Relaxed structures: Fm-3m TiN(100) on R-3 BaSnF6(11-20)

7 cells of TiN(100) on 2 of BaSnF6(11-20), with [01-3] along [1-102]; the film is strained by +3.6% and −4.8% in the plane and +0.3% along its normal. The learned potential PET-MAD placed the film on the substrate, for up to three pairs of terminations. DFT then relaxed up to 6 Å on each side of the interface, with the rest of the substrate held and the rest of the film rigid, and the same atoms of each slab alone.

The interface (10 Ba, 60 F, 42 N, 10 Sn and 42 Ti atoms), relaxed in r2SCAN+rVV10:
164
Lattice="-1.2212 6.3382 0 -9.7594 0 0 0 0 44.8" pbc="T T F"
F -8.909 2.129 7.196
F -4.029 2.129 7.196
F -6.449 3.863 7.504
F -1.569 3.863 7.504
F -8.717 4.99 8.182
F -3.837 4.99 8.182
Sn -7.957 3.184 8.546
Sn -3.077 3.184 8.546
Ba -10.963 6.325 8.768
Ba -6.084 6.325 8.768
F -7.142 1.412 8.984
F -2.262 1.412 8.984
F -9.449 2.666 9.755
F -4.569 2.666 9.755
F -7.033 4.037 10.106
F -2.153 4.037 10.106
F -9.478 5.479 10.866
F -4.599 5.479 10.866
F -5.749 0.502 11.287
F -0.87 0.502 11.287
F -7.996 1.794 11.937
F -3.116 1.794 11.937
Ba -5.5 3.169 12.302
Ba -0.621 3.169 12.302
Sn -8.54 6.334 12.383
Sn -3.66 6.334 12.383
F -7.862 4.525 12.782
F -2.982 4.525 12.782
F -10.115 5.825 13.454
F -5.235 5.825 13.454
F -6.368 0.873 13.869
F -1.488 0.873 13.869
F -8.882 2.297 14.525
F -4.002 2.297 14.525
F -6.356 3.682 14.941
F -1.476 3.682 14.941
F -8.609 4.983 15.612
F -3.729 4.983 15.612
Ba -4.88 0 16.027
Ba 0 0 16.027
Sn -7.93 3.169 16.027
Sn -3.05 3.169 16.027
F -7.251 1.356 16.442
F -2.372 1.356 16.442
F -9.504 2.656 17.114
F -4.625 2.656 17.114
F -6.979 4.042 17.529
F -2.099 4.042 17.529
F -9.492 5.466 18.186
F -4.612 5.466 18.186
F -5.745 0.513 18.601
F -0.866 0.513 18.601
F -7.999 1.814 19.272
F -3.119 1.814 19.272
Sn -7.325 0.005 19.665
Ba -10.356 3.156 19.697
Ba -5.507 3.172 19.737
Sn -3.661 6.33 19.675
F -3.014 4.51 20.104
F -7.836 4.555 20.07
F -10.119 5.787 20.726
F -5.275 5.838 20.72
F -6.436 0.844 21.233
F -1.556 0.75 21.256
F -9.055 2.199 21.723
F -3.793 2.005 22.22
F -6.382 3.528 22.239
F -1.475 3.827 22.366
F -8.465 4.948 22.811
F -4.011 4.635 22.864
Ba -6.19 6.098 23.198
Ba -10.694 6.271 23.271
Sn -8.025 3.018 23.454
Sn -2.894 3.155 23.535
F -1.581 1.787 24.135
F -7.336 0.397 24.914
F -4.045 2.232 24.862
F -6.469 3.922 24.941
F -9.72 4.141 24.948
F -2.599 4.669 24.862
Ti -7.5 0.489 26.873
N -2.657 0.457 26.934
N -8.576 2.291 26.918
Ti -6.648 3.231 26.936
Ti -9.618 4.101 26.889
N -10.687 5.923 26.931
N -5.608 1.372 26.962
Ti -3.733 2.263 27.023
N -1.789 3.165 26.988
N -4.723 4.097 27.006
N -7.712 5.016 27.021
Ti -2.818 4.97 27.003
Ti -0.763 1.381 27.055
Ti -5.781 5.892 27.118
N -7.536 0.476 29.012
N -0.727 1.372 29.032
N -3.699 2.267 29.046
N -6.665 3.193 29.013
N -9.626 4.085 29.015
N -2.819 4.997 29.036
Ti -2.643 0.463 29.079
Ti -5.649 1.383 29.079
Ti -8.566 2.287 29.051
Ti -1.776 3.194 29.074
Ti -4.732 4.073 29.088
Ti -7.741 4.995 29.079
Ti -10.64 5.896 29.056
N -5.794 5.9 29.066
Ti -7.535 0.468 31.149
Ti -0.731 1.371 31.13
Ti -3.701 2.278 31.141
Ti -6.663 3.18 31.139
Ti -9.621 4.091 31.145
Ti -2.819 4.987 31.14
Ti -5.792 5.897 31.14
N -2.649 0.463 31.196
N -5.619 1.372 31.195
N -8.577 2.277 31.183
N -1.777 3.179 31.193
N -4.744 4.087 31.2
N -7.71 4.995 31.195
N -10.666 5.897 31.186
N -7.529 0.464 33.27
Ti -2.652 0.466 33.297
Ti -5.615 1.371 33.297
N -0.733 1.369 33.27
Ti -8.578 2.277 33.297
N -3.696 2.275 33.27
N -6.659 3.18 33.27
Ti -1.781 3.182 33.297
N -9.621 4.086 33.27
Ti -4.744 4.088 33.297
Ti -7.707 4.993 33.297
N -2.825 4.991 33.27
Ti -10.67 5.899 33.297
N -5.788 5.897 33.27
Ti -7.531 0.464 35.383
N -2.649 0.464 35.402
N -5.612 1.369 35.402
Ti -0.735 1.37 35.383
N -8.575 2.275 35.402
Ti -3.697 2.275 35.383
Ti -6.66 3.181 35.383
N -1.778 3.18 35.402
Ti -9.623 4.086 35.383
N -4.741 4.085 35.402
N -7.704 4.991 35.402
Ti -2.827 4.992 35.383
N -10.667 5.896 35.402
Ti -5.79 5.897 35.383
Ti -2.65 0.464 37.386
Ti -5.613 1.37 37.386
Ti -8.575 2.275 37.386
Ti -1.779 3.181 37.386
Ti -4.742 4.086 37.386
Ti -7.705 4.991 37.386
Ti -10.668 5.897 37.386
N -7.528 0.465 37.569
N -0.731 1.37 37.569
N -3.694 2.276 37.569
N -6.657 3.181 37.569
N -9.62 4.087 37.569
N -2.823 4.992 37.569
N -5.786 5.897 37.569

The strained slab of Fm-3m TiN(100) alone (42 N and 42 Ti atoms), relaxed in r2SCAN+rVV10:
84
Lattice="-1.2212 6.3382 0 -9.7594 0 0 0 0 24" pbc="T T F"
N -2.629 0.393 6.672
N -5.592 1.299 6.672
N -8.555 2.204 6.672
N -1.758 3.11 6.672
N -4.721 4.015 6.672
N -7.684 4.92 6.672
N -10.647 5.826 6.672
Ti -7.509 0.393 6.844
Ti -0.713 1.299 6.844
Ti -3.675 2.204 6.844
Ti -6.638 3.11 6.844
Ti -9.601 4.015 6.844
Ti -2.804 4.92 6.844
Ti -5.768 5.826 6.844
N -7.509 0.393 8.82
N -0.712 1.299 8.82
N -3.675 2.204 8.82
N -6.638 3.11 8.82
N -9.601 4.015 8.82
N -2.804 4.92 8.82
N -5.767 5.826 8.82
Ti -2.629 0.393 8.857
Ti -5.592 1.299 8.857
Ti -8.555 2.204 8.857
Ti -1.758 3.11 8.857
Ti -4.721 4.015 8.857
Ti -7.684 4.92 8.857
Ti -10.647 5.826 8.857
Ti -7.508 0.393 10.909
Ti -0.712 1.299 10.91
Ti -3.675 2.204 10.91
Ti -6.637 3.11 10.91
Ti -9.6 4.015 10.91
Ti -2.804 4.921 10.909
Ti -5.767 5.826 10.909
N -2.628 0.393 10.971
N -5.591 1.299 10.971
N -8.554 2.204 10.97
N -1.758 3.11 10.97
N -4.72 4.015 10.971
N -7.683 4.92 10.97
N -10.646 5.826 10.971
N -7.507 0.393 13.046
N -0.71 1.298 13.046
N -3.673 2.203 13.046
N -6.636 3.109 13.046
N -9.599 4.014 13.046
N -2.802 4.92 13.046
N -5.765 5.825 13.046
Ti -2.63 0.394 13.072
Ti -5.593 1.3 13.072
Ti -8.555 2.205 13.072
Ti -1.759 3.111 13.072
Ti -4.722 4.016 13.072
Ti -7.685 4.922 13.072
Ti -10.647 5.827 13.072
Ti -7.509 0.393 15.158
N -2.627 0.392 15.177
N -5.59 1.298 15.177
Ti -0.712 1.299 15.158
N -8.552 2.203 15.177
Ti -3.675 2.204 15.158
Ti -6.638 3.109 15.158
N -1.756 3.109 15.177
Ti -9.601 4.015 15.158
N -4.719 4.014 15.177
N -7.682 4.92 15.177
Ti -2.804 4.92 15.158
N -10.644 5.825 15.177
Ti -5.767 5.826 15.158
Ti -2.627 0.393 17.161
Ti -5.59 1.298 17.161
Ti -8.553 2.204 17.161
Ti -1.756 3.109 17.161
Ti -4.719 4.014 17.161
Ti -7.682 4.92 17.161
Ti -10.645 5.825 17.161
N -7.505 0.393 17.344
N -0.709 1.299 17.344
N -3.671 2.204 17.344
N -6.634 3.11 17.344
N -9.597 4.015 17.344
N -2.8 4.921 17.344
N -5.763 5.826 17.344
